Relaxed structures from a DFT study of these cases:
- tricarbonyl(trimethylenemethane)ruthenium adsorbed on a full inhibitor layer of acetylacetone (enol) (bound by Hacac → C5H7O2* + ½ H2; 2.7 per nm²) on bare Co(0001)
- the reaction Ru(tmm)(CO)3 → Ru(tmm)(CO)2* + CO* (Ru(tmm)(CO)3 = tricarbonyl(trimethylenemethane)ruthenium) at a full inhibitor layer of acetylacetone (enol) (bound by Hacac → C5H7O2* + ½ H2; 2.7 per nm²) on bare Co(0001)
- the reaction Ru(tmm)(CO)3 → C7H5O3Ru* + H* (by C-H scission; Ru(tmm)(CO)3 = tricarbonyl(trimethylenemethane)ruthenium) at a full inhibitor layer of acetylacetone (enol) (bound by Hacac → C5H7O2* + ½ H2; 2.7 per nm²) on bare Co(0001)
- the reaction [C5H7O2]* + Ru(tmm)(CO)3 → [C5H7O2]Ru(tmm)(CO)2* + CO (Ru(tmm)(CO)3 = tricarbonyl(trimethylenemethane)ruthenium) at a full inhibitor layer of acetylacetone (enol) (bound by Hacac → C5H7O2* + ½ H2; 2.7 per nm²) on bare Co(0001)
- tricarbonyl(trimethylenemethane)ruthenium adsorbed on a full inhibitor layer of acetylacetone (enol) (bound by Hacac → C5H7O2* + ½ H2; 2.7 per nm²), less one molecule per cell, on bare Co(0001)
- the reaction Ru(tmm)(CO)3 → Ru(tmm)(CO)2* + CO* (Ru(tmm)(CO)3 = tricarbonyl(trimethylenemethane)ruthenium) at a full inhibitor layer of acetylacetone (enol) (bound by Hacac → C5H7O2* + ½ H2; 2.7 per nm²), less one molecule per cell, on bare Co(0001)
- the reaction Ru(tmm)(CO)3 → C7H5O3Ru* + H* (by C-H scission; Ru(tmm)(CO)3 = tricarbonyl(trimethylenemethane)ruthenium) at a full inhibitor layer of acetylacetone (enol) (bound by Hacac → C5H7O2* + ½ H2; 2.7 per nm²), less one molecule per cell, on bare Co(0001)
- the reaction [C5H7O2]* + Ru(tmm)(CO)3 → [C5H7O2]Ru(tmm)(CO)2* + CO (Ru(tmm)(CO)3 = tricarbonyl(trimethylenemethane)ruthenium) at a full inhibitor layer of acetylacetone (enol) (bound by Hacac → C5H7O2* + ½ H2; 2.7 per nm²), less one molecule per cell, on bare Co(0001)

They can include metastable forms and reference structures, such as a clean host or a free molecule. Learned potentials proposed many of the starting structures, and made any amorphous part.

A slab (C15Co112H21O6, net moment 200.9 μB), relaxed in r2SCAN+rVV10 with the first 56 atoms held:
154
Lattice="13.0347 0 0 -6.5174 11.2884 0 0 0 25" pbc="T T F"
Co 3.724 0.537 6
Co 10.242 0.537 6
Co -0.466 1.344 6
Co 6.052 1.344 6
Co 1.862 2.15 6
Co 8.38 2.15 6
Co 4.19 2.957 6
Co 10.707 2.957 6
Co 0 3.763 6
Co 6.517 3.763 6
Co 2.328 4.569 6
Co 8.845 4.569 6
Co -1.862 5.375 6
Co 4.655 5.375 6
Co 0.465 6.182 6
Co 6.983 6.182 6
Co -3.724 6.988 6
Co 2.793 6.988 6
Co -1.397 7.794 6
Co 5.121 7.794 6
Co 0.931 8.601 6
Co 7.448 8.601 6
Co -3.259 9.407 6
Co 3.259 9.407 6
Co -0.931 10.213 6
Co 5.586 10.213 6
Co -5.121 11.02 6
Co 1.397 11.02 6
Co 5.121 0.269 8.001
Co 11.638 0.269 8.001
Co 0.931 1.075 8.001
Co 7.448 1.075 8.001
Co 3.259 1.881 8.001
Co 9.776 1.881 8.001
Co -0.931 2.688 8.001
Co 5.586 2.688 8.001
Co 1.397 3.494 8.001
Co 7.914 3.494 8.001
Co 3.724 4.3 8.001
Co 10.242 4.3 8.001
Co -0.465 5.107 8.001
Co 6.052 5.107 8.001
Co 1.862 5.913 8.001
Co 8.38 5.913 8.001
Co -2.328 6.719 8.001
Co 4.19 6.719 8.001
Co 0 7.526 8.001
Co 6.517 7.526 8.001
Co -4.19 8.332 8.001
Co 2.328 8.332 8.001
Co -1.862 9.138 8.001
Co 4.655 9.138 8.001
Co 0.466 9.945 8.001
Co 6.983 9.945 8.001
Co -3.724 10.751 8.001
Co 2.793 10.751 8.001
Co 10.272 0.542 10.05
Co 1.874 2.159 10.023
Co 4.216 2.961 10.04
Co 10.716 2.965 10.036
Co 6.529 3.753 10.045
Co 2.33 4.588 10.044
Co 8.862 4.574 10.033
Co 4.665 5.398 10.039
Co 6.992 6.212 10.048
Co -3.711 6.993 10.028
Co -3.243 9.408 10.031
Co -5.132 11.02 10.039
Co 1.393 11.024 10.048
Co 3.764 0.548 10.054
Co -0.465 1.346 10.052
Co 6.054 1.346 10.116
Co 8.389 2.144 10.052
Co 0.01 3.784 10.051
Co -1.825 5.382 10.053
Co 2.803 6.993 10.09
Co -1.367 7.811 10.08
Co 5.135 7.815 10.121
Co 0.936 8.596 10.1
Co 7.437 8.616 10.058
Co 3.273 9.389 10.085
Co -0.928 10.23 10.122
Co 5.594 10.212 10.134
Co 0.498 6.198 10.157
Co 0.948 1.117 11.943
Co 3.248 1.908 11.94
Co -0.919 2.706 11.943
Co 1.41 3.502 11.947
Co 3.756 4.274 11.927
Co 6.091 5.078 11.925
Co -2.378 6.707 11.935
Co -4.163 8.329 11.944
Co -3.74 10.797 11.899
Co 2.801 10.792 11.924
Co 7.506 1.096 12.021
Co 9.788 1.903 11.962
Co 7.951 3.515 11.957
Co 10.252 4.288 11.961
Co 8.396 5.884 11.95
Co 4.231 6.651 12.033
Co -1.941 9.123 12.037
Co 0.524 9.989 12.016
Co 11.638 0.336 12.064
Co 5.603 2.742 12.071
Co -0.511 5.083 12.078
Co 1.962 5.847 12.122
Co 6.608 7.5 12.075
Co 2.355 8.307 12.072
Co 7.078 9.971 12.087
Co 5.065 0.279 12.18
Co -0.115 7.507 12.16
Co 4.598 9.167 12.155
O 6.021 1.427 13.575
O 5.028 7.705 13.598
O 0.777 8.717 13.553
O 5.402 10.405 13.639
O -0.05 6.112 13.712
O -1.553 10.209 13.683
C 1.231 5.832 14.037
C 6.295 7.587 14.039
C 7.123 8.771 14.035
C 6.663 10.141 14.036
C 2.209 6.888 14.094
C 1.948 8.304 14.071
H 0.86 3.778 14.54
H -4.925 8.626 14.471
H 0.607 0.875 14.563
H 6.081 5.545 14.609
H 3.145 6.617 14.568
H 2.54 10.265 14.681
C 6.174 1.278 14.859
C 1.422 4.633 14.926
C -1.24 10.249 14.923
C -5.726 11.152 14.935
H 2.475 4.359 15.002
H 7.656 6.249 15.022
C 6.585 6.447 14.965
C 2.602 9.235 15.041
H -4.649 10.992 15
H 7.654 2.778 15.069
H -1.05 8.163 15.235
H 3.647 8.975 15.193
C 5.838 0.104 15.519
H 6.027 3.292 15.48
C 6.733 2.46 15.57
H -2.613 8.821 15.676
C -1.536 9.019 15.712
H 1.038 4.867 15.928
H -6.158 11.075 15.941
H 6.214 6.684 15.972
H 2.075 9.175 16.003
H 6.028 0.064 16.583
H 6.928 2.258 16.621
H -1.22 9.105 16.75

A slab (C22Co112H27O9Ru, net moment 199.1 μB), relaxed in r2SCAN+rVV10 with the first 56 atoms held:
171
Lattice="13.0347 0 0 -6.5174 11.2884 0 0 0 25" pbc="T T F"
Co 3.724 0.537 6
Co 10.242 0.537 6
Co -0.466 1.344 6
Co 6.052 1.344 6
Co 1.862 2.15 6
Co 8.38 2.15 6
Co 4.19 2.957 6
Co 10.707 2.957 6
Co 0 3.763 6
Co 6.517 3.763 6
Co 2.328 4.569 6
Co 8.845 4.569 6
Co -1.862 5.375 6
Co 4.655 5.375 6
Co 0.465 6.182 6
Co 6.983 6.182 6
Co -3.724 6.988 6
Co 2.793 6.988 6
Co -1.397 7.794 6
Co 5.121 7.794 6
Co 0.931 8.601 6
Co 7.448 8.601 6
Co -3.259 9.407 6
Co 3.259 9.407 6
Co -0.931 10.213 6
Co 5.586 10.213 6
Co -5.121 11.02 6
Co 1.397 11.02 6
Co 5.121 0.269 8.001
Co 11.638 0.269 8.001
Co 0.931 1.075 8.001
Co 7.448 1.075 8.001
Co 3.259 1.881 8.001
Co 9.776 1.881 8.001
Co -0.931 2.688 8.001
Co 5.586 2.688 8.001
Co 1.397 3.494 8.001
Co 7.914 3.494 8.001
Co 3.724 4.3 8.001
Co 10.242 4.3 8.001
Co -0.465 5.107 8.001
Co 6.052 5.107 8.001
Co 1.862 5.913 8.001
Co 8.38 5.913 8.001
Co -2.328 6.719 8.001
Co 4.19 6.719 8.001
Co 0 7.526 8.001
Co 6.517 7.526 8.001
Co -4.19 8.332 8.001
Co 2.328 8.332 8.001
Co -1.862 9.138 8.001
Co 4.655 9.138 8.001
Co 0.466 9.945 8.001
Co 6.983 9.945 8.001
Co -3.724 10.751 8.001
Co 2.793 10.751 8.001
Co 10.255 0.538 10.036
Co -0.481 1.36 10.038
Co 1.896 2.149 10.019
Co 10.701 2.968 10.019
Co 6.503 3.749 10.033
Co -0.02 3.766 10.029
Co 8.851 4.563 10
Co 4.645 5.375 10.039
Co 6.972 6.202 10.022
Co -3.715 7.007 10.022
Co 7.429 8.619 10.048
Co -3.257 9.425 10.011
Co -0.912 10.236 10.048
Co 3.758 0.545 10.113
Co 6.056 1.359 10.077
Co 8.369 2.119 10.052
Co 4.222 2.945 10.124
Co 2.336 4.587 10.057
Co -1.862 5.395 10.064
Co 0.481 6.183 10.108
Co 2.804 6.982 10.069
Co -1.38 7.786 10.066
Co 5.112 7.811 10.099
Co 0.948 8.563 10.108
Co 3.259 9.399 10.078
Co 5.586 10.203 10.111
Co -5.122 11.014 10.061
Co 1.382 11.015 10.062
Co 0.902 1.103 11.897
Co 1.366 3.512 11.876
Co 7.913 3.481 11.906
Co 6.073 5.057 11.906
Co 8.361 5.881 11.88
Co -4.179 8.367 11.929
Co -1.898 9.175 11.892
Co 2.808 10.762 11.942
Co 11.644 0.304 12.006
Co 9.794 1.903 11.984
Co 3.701 4.303 12.026
Co 10.196 4.323 12.021
Co -0.506 5.063 12.002
Co 4.238 6.646 12.019
Co -2.411 6.759 11.997
Co 6.6 7.491 12.023
Co 0.458 9.866 12.003
Co -3.72 10.777 12.013
Co 5.203 0.294 12.141
Co 7.532 1.07 12.147
Co 3.13 1.885 12.1
Co -0.928 2.692 12.075
Co 1.91 5.916 12.087
Co 2.378 8.336 12.072
Co 7.051 9.984 12.092
Co 5.666 2.691 12.195
Co -0.131 7.532 12.167
Co 4.624 9.126 12.162
H 0.097 11.17 12.929
C 8.998 0.904 13.453
O 3.555 3.145 13.616
O 0.143 6.058 13.622
O 5.454 10.276 13.644
O 3.103 0.483 13.667
C -2.671 5.124 13.657
O 5.155 7.561 13.665
O 0.403 8.731 13.718
H 2.923 11.159 13.662
C -0.386 2.529 13.823
C 2.239 7.158 13.91
C 7.251 8.679 13.857
C 4.396 0.316 14.003
C 6.455 7.47 13.977
C 1.685 8.509 14.02
C 5.244 1.5 14.083
C 4.745 2.842 14.148
C 1.387 6.004 14.089
C 6.684 9.999 14.101
O -2.732 6.204 14.195
Ru 10.688 3.143 14.262
H -4.784 8.572 14.286
H 7.853 3.273 14.35
H 3.194 7.056 14.411
O 0.567 2.233 14.471
H 6.676 5.401 14.466
H 6.168 1.348 14.633
H -2.288 9.543 14.592
C 9.211 1.616 14.705
C 6.932 6.376 14.875
C 8.634 2.893 15.008
H 1.361 4.059 15.024
H 8.015 6.425 14.989
C -1.851 10.477 14.96
H 4.88 4.734 15.13
H 3.313 9.374 15.148
H -0.786 10.312 15.102
H 1.814 10.341 15.133
H 10.947 0.442 15.248
C 1.675 5.078 15.219
C 2.223 9.333 15.158
C 5.105 3.688 15.328
C -5.859 10.727 15.307
H -4.783 10.882 15.257
H 0.177 0.401 15.424
C 10.357 1.313 15.505
H 2.736 5.082 15.453
H 6.144 3.577 15.629
C -1.703 3.978 15.798
H 6.466 6.476 15.863
H -2.312 10.717 15.926
H 8.556 3.187 16.05
H 1.12 5.444 16.091
H 1.903 8.864 16.097
H 4.473 3.359 16.162
H 6.952 10.107 16.184
H 10.351 1.592 16.553
O -1.311 4.507 16.742

A slab (C22Co112H27O9Ru, net moment 198.9 μB), relaxed in r2SCAN+rVV10 with the first 56 atoms held:
171
Lattice="13.0347 0 0 -6.5174 11.2884 0 0 0 25" pbc="T T F"
Co 3.724 0.537 6
Co 10.242 0.537 6
Co -0.466 1.344 6
Co 6.052 1.344 6
Co 1.862 2.15 6
Co 8.38 2.15 6
Co 4.19 2.957 6
Co 10.707 2.957 6
Co 0 3.763 6
Co 6.517 3.763 6
Co 2.328 4.569 6
Co 8.845 4.569 6
Co -1.862 5.375 6
Co 4.655 5.375 6
Co 0.465 6.182 6
Co 6.983 6.182 6
Co -3.724 6.988 6
Co 2.793 6.988 6
Co -1.397 7.794 6
Co 5.121 7.794 6
Co 0.931 8.601 6
Co 7.448 8.601 6
Co -3.259 9.407 6
Co 3.259 9.407 6
Co -0.931 10.213 6
Co 5.586 10.213 6
Co -5.121 11.02 6
Co 1.397 11.02 6
Co 5.121 0.269 8.001
Co 11.638 0.269 8.001
Co 0.931 1.075 8.001
Co 7.448 1.075 8.001
Co 3.259 1.881 8.001
Co 9.776 1.881 8.001
Co -0.931 2.688 8.001
Co 5.586 2.688 8.001
Co 1.397 3.494 8.001
Co 7.914 3.494 8.001
Co 3.724 4.3 8.001
Co 10.242 4.3 8.001
Co -0.465 5.107 8.001
Co 6.052 5.107 8.001
Co 1.862 5.913 8.001
Co 8.38 5.913 8.001
Co -2.328 6.719 8.001
Co 4.19 6.719 8.001
Co 0 7.526 8.001
Co 6.517 7.526 8.001
Co -4.19 8.332 8.001
Co 2.328 8.332 8.001
Co -1.862 9.138 8.001
Co 4.655 9.138 8.001
Co 0.466 9.945 8.001
Co 6.983 9.945 8.001
Co -3.724 10.751 8.001
Co 2.793 10.751 8.001
Co 10.25 0.542 10.031
Co 6.029 1.348 10.048
Co -0.479 1.374 10.035
Co 8.394 2.131 10.017
Co 1.884 2.156 10.045
Co 6.505 3.748 10.026
Co -0.007 3.781 10.03
Co 2.333 4.586 10.046
Co 8.873 4.563 10.047
Co 4.652 5.387 10.039
Co 6.988 6.202 10.021
Co -3.702 6.992 10.028
Co 2.805 6.996 10.032
Co -3.261 9.419 10.043
Co -5.12 11.024 10.04
Co 1.38 10.992 10.02
Co 3.733 0.55 10.102
Co 4.195 2.947 10.101
Co 10.701 2.972 10.089
Co -1.845 5.369 10.095
Co 0.487 6.191 10.131
Co -1.377 7.778 10.094
Co 5.127 7.823 10.084
Co 0.938 8.577 10.104
Co 7.434 8.604 10.065
Co 3.276 9.391 10.062
Co -0.935 10.217 10.074
Co 5.604 10.216 10.104
Co 0.881 1.111 11.911
Co 7.443 1.053 11.916
Co 1.366 3.513 11.917
Co 7.901 3.473 11.934
Co 6.09 5.098 11.892
Co 2.749 10.74 11.888
Co 11.606 0.31 11.977
Co 9.736 1.837 11.973
Co 3.74 4.332 11.982
Co 1.95 5.918 12.038
Co 8.358 5.901 11.971
Co 4.251 6.701 11.985
Co -4.191 8.313 11.998
Co 2.372 8.316 12.032
Co -1.915 9.105 12.017
Co 0.433 9.922 12.026
Co -3.733 10.744 11.998
Co 5.176 0.211 12.088
Co 3.154 1.878 12.128
Co -0.925 2.73 12.065
Co 5.664 2.688 12.09
Co -0.463 5.092 12.105
Co -2.379 6.671 12.059
Co 6.585 7.517 12.057
Co 4.615 9.205 12.147
Co 7.091 9.993 12.071
Co 10.239 4.281 12.235
Co -0.105 7.493 12.204
C 8.792 4.633 13.356
C -2.83 8.026 13.362
O 3.996 3.053 13.524
O 3.478 0.439 13.631
C 10.912 2.854 13.616
O 5.198 7.834 13.569
O 0.509 8.772 13.658
O 5.108 10.577 13.656
C 5.676 1.385 13.876
O 10.148 1.913 13.934
O 0.187 5.976 13.88
C 5.2 2.752 14.037
C 1.545 5.942 14.016
C 2.291 7.188 13.962
C 1.79 8.534 14.002
C 6.388 10.511 14.05
C 4.743 0.268 14.053
C 6.436 7.964 14.075
C 7.056 9.266 14.119
H 6.633 1.214 14.371
H 3.286 7.094 14.38
H 0.059 1.334 14.465
Ru -1.166 4.308 14.503
O 8.401 4.483 14.476
O -2.973 8.032 14.549
H 3.246 4.852 14.635
H -5.009 9.282 14.605
H 2.257 10.557 14.568
H 1.749 3.914 14.74
H 6.628 5.959 14.79
C 0.378 0.371 14.873
C 2.191 4.901 14.88
C 2.407 9.536 14.931
H 1.464 0.35 14.957
H 3.476 9.369 15.048
H 5.369 4.598 15.086
C 6.857 6.97 15.102
C 5.619 3.548 15.223
H -2.16 9.777 15.196
C -1.538 10.664 15.224
H 7.927 7.04 15.288
H -0.492 10.363 15.274
H 6.682 3.451 15.422
H -3.184 5.763 15.743
H -0.055 0.28 15.878
H 9.675 3.323 15.893
H 2.114 5.179 15.934
C -2.122 5.656 15.903
H 1.923 9.448 15.913
H -1.547 6.572 15.977
H 6.326 7.189 16.038
H 5.057 3.18 16.09
C 10.739 3.291 16.076
H -1.78 11.233 16.131
H 11.157 2.322 16.322
C -0.217 4.319 16.541
C -1.623 4.466 16.513
H 0.373 5.211 16.699
H 0.228 3.378 16.843

A slab (C21Co112H27O8Ru, net moment 200 μB), relaxed in r2SCAN+rVV10 with the first 56 atoms held:
169
Lattice="13.0347 0 0 -6.5174 11.2884 0 0 0 25" pbc="T T F"
Co 3.724 0.537 6
Co 10.242 0.537 6
Co -0.466 1.344 6
Co 6.052 1.344 6
Co 1.862 2.15 6
Co 8.38 2.15 6
Co 4.19 2.957 6
Co 10.707 2.957 6
Co 0 3.763 6
Co 6.517 3.763 6
Co 2.328 4.569 6
Co 8.845 4.569 6
Co -1.862 5.375 6
Co 4.655 5.375 6
Co 0.465 6.182 6
Co 6.983 6.182 6
Co -3.724 6.988 6
Co 2.793 6.988 6
Co -1.397 7.794 6
Co 5.121 7.794 6
Co 0.931 8.601 6
Co 7.448 8.601 6
Co -3.259 9.407 6
Co 3.259 9.407 6
Co -0.931 10.213 6
Co 5.586 10.213 6
Co -5.121 11.02 6
Co 1.397 11.02 6
Co 5.121 0.269 8.001
Co 11.638 0.269 8.001
Co 0.931 1.075 8.001
Co 7.448 1.075 8.001
Co 3.259 1.881 8.001
Co 9.776 1.881 8.001
Co -0.931 2.688 8.001
Co 5.586 2.688 8.001
Co 1.397 3.494 8.001
Co 7.914 3.494 8.001
Co 3.724 4.3 8.001
Co 10.242 4.3 8.001
Co -0.465 5.107 8.001
Co 6.052 5.107 8.001
Co 1.862 5.913 8.001
Co 8.38 5.913 8.001
Co -2.328 6.719 8.001
Co 4.19 6.719 8.001
Co 0 7.526 8.001
Co 6.517 7.526 8.001
Co -4.19 8.332 8.001
Co 2.328 8.332 8.001
Co -1.862 9.138 8.001
Co 4.655 9.138 8.001
Co 0.466 9.945 8.001
Co 6.983 9.945 8.001
Co -3.724 10.751 8.001
Co 2.793 10.751 8.001
Co 10.246 0.54 10.04
Co 6.034 1.339 10.042
Co -0.475 1.372 10.042
Co 1.894 2.149 10.044
Co 8.397 2.136 10.03
Co 6.508 3.75 10.015
Co -0.007 3.765 10.024
Co 2.346 4.58 10.042
Co 8.855 4.569 10.007
Co 4.656 5.384 10.045
Co 6.983 6.212 10.034
Co -3.713 6.998 10.047
Co -5.12 11.026 10.045
Co 1.381 10.992 10.031
Co 3.734 0.554 10.104
Co 4.209 2.944 10.12
Co 10.714 2.949 10.09
Co -1.856 5.38 10.063
Co 0.505 6.195 10.112
Co 2.807 6.997 10.059
Co -1.384 7.771 10.092
Co 5.126 7.82 10.091
Co 0.933 8.581 10.105
Co 7.43 8.612 10.074
Co -3.265 9.419 10.052
Co 3.273 9.382 10.083
Co -0.941 10.218 10.085
Co 5.6 10.213 10.108
Co 0.872 1.119 11.916
Co 7.461 1.07 11.925
Co 1.37 3.506 11.893
Co 7.928 3.507 11.898
Co 6.093 5.086 11.905
Co 8.37 5.879 11.926
Co 2.765 10.747 11.901
Co 11.607 0.309 11.973
Co 9.736 1.855 12.016
Co 3.736 4.306 12.014
Co 10.206 4.319 12.006
Co -0.468 5.112 12.001
Co 4.25 6.685 11.997
Co -4.191 8.324 12.01
Co -1.905 9.107 12.007
Co 0.448 9.954 12.028
Co -3.721 10.746 11.994
Co 5.182 0.242 12.09
Co 5.707 2.699 12.074
Co -0.953 2.755 12.125
Co 1.962 5.867 12.066
Co -2.39 6.689 12.104
Co 6.576 7.525 12.063
Co 2.362 8.296 12.07
Co 7.09 10 12.077
Co 3.158 1.892 12.151
Co -0.093 7.495 12.164
Co 4.615 9.201 12.17
C -2.851 7.935 13.399
O 3.55 0.43 13.624
C 10.8 2.851 13.622
O 3.859 3.117 13.613
O 5.233 7.831 13.618
O 0.671 8.71 13.601
O 5.065 10.601 13.676
O 0.106 5.983 13.753
C 5.658 1.534 13.92
C 5.138 2.89 13.978
C 1.437 5.819 14.014
C 2.294 6.993 14.009
C 4.819 0.355 14.064
O 10.126 1.923 14.077
C 6.475 8.011 14.089
C 1.895 8.378 14.053
C 7.045 9.333 14.147
C 6.347 10.559 14.055
Ru -1.603 4.596 14.236
H 0.001 1.392 14.413
H 6.632 1.423 14.395
H 3.267 6.814 14.456
H 6.963 5.998 14.636
O -3.027 8.145 14.568
H -5.014 9.383 14.615
H 1.316 3.776 14.673
H 2.423 10.361 14.676
C 0.337 0.445 14.845
H 5.343 4.843 14.785
H 1.425 0.439 14.912
C 5.665 3.827 15.016
H 2.847 4.58 15.048
C 1.774 4.722 14.974
C 2.522 9.329 15.022
H -1.828 9.725 15.032
H 6.752 3.793 15.078
C 6.994 6.997 15.059
H 3.579 9.112 15.159
C -1.37 10.698 15.17
H 8.988 5.318 15.308
H 8.018 7.238 15.336
H -0.291 10.58 15.257
H 9.137 3.484 15.369
C 9.622 4.45 15.423
H -0.079 0.378 15.858
H -2.274 6.75 15.937
H 5.252 3.552 15.995
H 1.383 4.993 15.963
H 6.373 7.017 15.963
H 2.01 9.236 15.989
H 11.353 2.497 16.113
C -1.646 5.882 16.074
H -1.749 11.126 16.107
C -1.302 3.509 16.155
C -2.222 4.596 16.215
H -0.632 6.053 16.418
H -0.319 3.634 16.593

A slab (C22Co112H27O9Ru, net moment 200.4 μB), relaxed in r2SCAN+rVV10 with the first 56 atoms held:
171
Lattice="13.0347 0 0 -6.5174 11.2884 0 0 0 25" pbc="T T F"
Co 3.724 0.537 6
Co 10.242 0.537 6
Co -0.466 1.344 6
Co 6.052 1.344 6
Co 1.862 2.15 6
Co 8.38 2.15 6
Co 4.19 2.957 6
Co 10.707 2.957 6
Co 0 3.763 6
Co 6.517 3.763 6
Co 2.328 4.569 6
Co 8.845 4.569 6
Co -1.862 5.375 6
Co 4.655 5.375 6
Co 0.465 6.182 6
Co 6.983 6.182 6
Co -3.724 6.988 6
Co 2.793 6.988 6
Co -1.397 7.794 6
Co 5.121 7.794 6
Co 0.931 8.601 6
Co 7.448 8.601 6
Co -3.259 9.407 6
Co 3.259 9.407 6
Co -0.931 10.213 6
Co 5.586 10.213 6
Co -5.121 11.02 6
Co 1.397 11.02 6
Co 5.121 0.269 8.001
Co 11.638 0.269 8.001
Co 0.931 1.075 8.001
Co 7.448 1.075 8.001
Co 3.259 1.881 8.001
Co 9.776 1.881 8.001
Co -0.931 2.688 8.001
Co 5.586 2.688 8.001
Co 1.397 3.494 8.001
Co 7.914 3.494 8.001
Co 3.724 4.3 8.001
Co 10.242 4.3 8.001
Co -0.465 5.107 8.001
Co 6.052 5.107 8.001
Co 1.862 5.913 8.001
Co 8.38 5.913 8.001
Co -2.328 6.719 8.001
Co 4.19 6.719 8.001
Co 0 7.526 8.001
Co 6.517 7.526 8.001
Co -4.19 8.332 8.001
Co 2.328 8.332 8.001
Co -1.862 9.138 8.001
Co 4.655 9.138 8.001
Co 0.466 9.945 8.001
Co 6.983 9.945 8.001
Co -3.724 10.751 8.001
Co 2.793 10.751 8.001
Co 3.764 0.54 10.047
Co -0.458 1.342 10.017
Co 1.869 2.17 10.024
Co 4.225 2.97 10.039
Co 10.726 2.969 9.995
Co 6.518 3.754 10.026
Co 2.318 4.564 10.032
Co 8.852 4.56 9.994
Co 4.656 5.405 10.029
Co 6.97 6.2 10.024
Co -3.704 6.977 10.017
Co -1.396 7.801 10.041
Co 7.435 8.607 10.03
Co -3.24 9.404 10.03
Co -5.12 11 10.037
Co 10.258 0.55 10.055
Co 8.387 2.142 10.082
Co 0.017 3.785 10.102
Co -1.823 5.384 10.082
Co 0.466 6.172 10.099
Co 2.804 6.982 10.074
Co 5.133 7.818 10.132
Co 0.919 8.622 10.072
Co 3.262 9.415 10.079
Co -0.91 10.23 10.13
Co 5.588 10.201 10.1
Co 1.377 11.041 10.106
Co 6.058 1.351 10.156
Co 0.981 1.057 11.894
Co 3.262 1.911 11.892
Co 3.708 4.332 11.913
Co 6.053 5.106 11.943
Co 8.37 5.904 11.879
Co -4.183 8.318 11.881
Co -3.717 10.761 11.917
Co 11.679 0.299 11.988
Co 9.834 1.942 12.034
Co -0.881 2.617 11.982
Co 7.912 3.526 11.956
Co 10.173 4.321 11.954
Co 1.832 5.902 12.029
Co 4.199 6.683 12.032
Co -2.344 6.76 12
Co -0.023 7.481 11.985
Co 2.282 8.314 11.967
Co -1.877 9.127 12.007
Co 2.808 10.8 11.983
Co 5.572 2.733 12.131
Co 1.446 3.49 12.051
Co 6.609 7.475 12.081
Co 0.502 9.95 12.093
Co 7.046 9.915 12.073
Co 5.061 0.288 12.209
Co 7.558 1.11 12.161
Co 4.541 9.128 12.161
Co -0.573 5 12.309
H 6.569 3.874 13.009
C 9.062 0.941 13.492
C -0.067 3.167 13.627
C -2.398 5.29 13.562
O 1.472 7.176 13.559
O 5.43 10.343 13.567
O 4.685 7.701 13.676
O -2.026 10.235 13.655
O 5.395 1.523 13.772
H 2.839 11.16 13.77
C 5.977 7.461 13.997
C 6.937 8.548 14.007
C 6.631 9.958 14.036
O 1.041 3.073 14.145
O -2.691 6.358 14.096
O 0.644 9.816 14.074
Ru 11.026 3.4 14.215
H 8.112 3.431 14.44
H 7.887 8.29 14.469
C 9.509 1.768 14.616
H 5.666 5.427 14.585
H 0.718 0.626 14.686
H 3.196 5.637 14.785
C 1.78 7.192 14.833
C 6.208 6.308 14.932
C -2.093 10.346 14.934
H 11.294 0.616 15.033
C 4.946 1.479 14.976
C 8.953 3.032 15.002
H 7.269 6.064 15.008
C -5.72 10.873 15.002
H -4.666 10.618 15.099
H 4.226 3.446 15.178
H 1.586 5.113 15.234
H -3.108 8.496 15.241
C 1.142 9.575 15.202
C 10.715 1.478 15.34
C 2.315 5.916 15.375
C 4.528 0.293 15.58
C 1.643 8.317 15.615
H -1.411 8.461 15.605
C 4.915 2.777 15.707
H 5.903 3.244 15.674
C -2.309 9.084 15.694
H 7.405 0.341 15.757
C -1.439 4.157 15.832
H 5.831 6.574 15.929
H -6.189 10.778 15.99
H 8.959 3.277 16.059
C 1.2 10.693 16.212
H 10.739 1.708 16.4
H 2.578 5.994 16.428
H 4.304 0.323 16.638
H 1.974 8.238 16.643
H 2.217 10.798 16.598
H 4.588 2.666 16.739
H -2.517 9.267 16.747
O -1.06 4.654 16.797
H 0.55 10.468 17.063
